Relaxed structures: Cd(0001) on ZrO2(001) (tetragonal zirconia structure)

The metal film is strained to fit the substrate, and the learned potential PET-MAD placed it. DFT then relaxed the substrate's upper half and the film's two nearest planes, with the rest of the film rigid.

The strained film alone (36 Cd atoms), relaxed in r2SCAN+rVV10:
36
Lattice="3.5935 3.5935 0 -7.187 10.7805 0 0 0 32.5866" pbc="T T F"
Cd -0.596 2.289 18.143
Cd -2.597 4.289 18.118
Cd 0.211 5.074 18.149
Cd -3.79 9.072 18.137
Cd -2.983 11.862 18.141
Cd 2.21 3.078 18.18
Cd -1.792 7.074 18.186
Cd -0.996 9.87 18.155
Cd -5.783 11.071 18.184
Cd 1.024 1.865 21.003
Cd -0.972 3.857 21.001
Cd 1.821 4.659 20.996
Cd -2.967 5.855 21.001
Cd -0.171 6.653 20.984
Cd -4.964 7.854 20.996
Cd -2.17 8.652 21
Cd -4.164 10.646 20.998
Cd -3.366 13.442 21.001
Cd -0.578 2.299 23.783
Cd 2.217 3.097 23.783
Cd -2.574 4.295 23.783
Cd 0.221 5.094 23.783
Cd -1.775 7.09 23.783
Cd -3.772 9.087 23.783
Cd -0.977 9.885 23.783
Cd -5.768 11.083 23.783
Cd -2.973 11.882 23.783
Cd 1.02 1.9 26.569
Cd -0.977 3.896 26.569
Cd 1.818 4.694 26.569
Cd -2.973 5.892 26.569
Cd -0.178 6.691 26.569
Cd -4.97 7.889 26.569
Cd -2.175 8.687 26.569
Cd -4.171 10.684 26.569
Cd -3.372 13.479 26.569

The substrate's slab alone (40 O and 20 Zr atoms), relaxed in r2SCAN+rVV10:
60
Lattice="3.5935 3.5935 0 -7.187 10.7805 0 0 0 32.5866" pbc="T T F"
O -1.832 3.592 5.5
O 1.761 3.592 5.5
O -1.832 7.185 5.5
O -5.426 10.779 5.5
O -1.832 10.779 5.5
Zr -0.037 3.592 6.444
Zr 3.556 3.592 6.444
Zr -3.631 7.185 6.444
Zr -0.037 7.185 6.444
Zr -3.631 10.779 6.444
O -0.031 1.795 7.387
O -0.031 5.389 7.387
O -3.624 8.982 7.387
O -0.031 8.982 7.387
O -3.624 12.576 7.387
O -1.819 3.592 8.101
O 1.775 3.592 8.101
O -1.818 7.186 8.101
O -5.412 10.779 8.101
O -1.819 10.779 8.101
Zr -1.796 5.389 9.085
Zr 1.798 5.389 9.085
Zr -5.389 8.983 9.085
Zr -1.796 8.983 9.085
Zr -5.389 12.576 9.085
O 0 1.797 10.118
O -3.594 5.39 10.118
O 0 5.39 10.118
O -3.593 8.984 10.118
O -3.593 12.577 10.118
O -1.798 3.593 10.73
O 1.796 3.593 10.73
O -1.798 7.187 10.73
O -5.391 10.78 10.73
O -1.798 10.78 10.73
Zr -0.001 3.588 11.728
Zr -3.595 7.181 11.728
Zr -0.001 7.181 11.728
Zr -3.595 10.775 11.728
Zr -3.595 14.368 11.728
O -0.005 1.791 12.699
O -0.005 5.385 12.699
O -3.599 8.978 12.699
O -0.005 8.978 12.699
O -3.599 12.572 12.699
O -1.808 3.587 13.439
O 1.786 3.587 13.439
O -1.808 7.181 13.439
O -5.401 10.774 13.439
O -1.808 10.774 13.439
Zr 1.777 1.791 14.374
Zr -1.816 5.384 14.374
Zr 1.777 5.384 14.374
Zr -5.41 8.978 14.374
Zr -1.816 8.978 14.374
O -0.018 1.79 15.314
O -0.018 5.384 15.314
O -3.611 8.977 15.314
O -0.018 8.977 15.314
O -3.611 12.571 15.314

The strained film alone (36 Cd atoms), relaxed in r2SCAN+rVV10:
36
Lattice="3.5935 3.5935 0 -7.187 10.7805 0 0 0 32.5866" pbc="T T F"
Cd -0.786 2.048 17.425
Cd 2.008 2.847 17.425
Cd 0.012 4.843 17.425
Cd -1.984 6.839 17.425
Cd 0.811 7.638 17.425
Cd -3.981 8.836 17.425
Cd -1.186 9.634 17.425
Cd -5.977 10.832 17.425
Cd -3.182 11.631 17.425
Cd 0.831 1.622 20.3
Cd -1.165 3.618 20.3
Cd 1.629 4.417 20.3
Cd -3.162 5.614 20.3
Cd -0.367 6.413 20.3
Cd -2.363 8.409 20.3
Cd -4.36 10.406 20.3
Cd -1.565 11.204 20.3
Cd -3.561 13.201 20.3
Cd -0.774 2.052 23.096
Cd 2.021 2.851 23.096
Cd 0.024 4.847 23.096
Cd -1.972 6.843 23.096
Cd 0.823 7.642 23.096
Cd -3.968 8.84 23.096
Cd -1.173 9.638 23.096
Cd -5.965 10.836 23.096
Cd -3.17 11.635 23.096
Cd 0.823 1.653 25.882
Cd -1.173 3.649 25.882
Cd 1.622 4.448 25.882
Cd -3.17 5.646 25.882
Cd -0.375 6.444 25.882
Cd -2.371 8.44 25.882
Cd -4.368 10.437 25.882
Cd -1.573 11.235 25.882
Cd -3.569 13.232 25.882
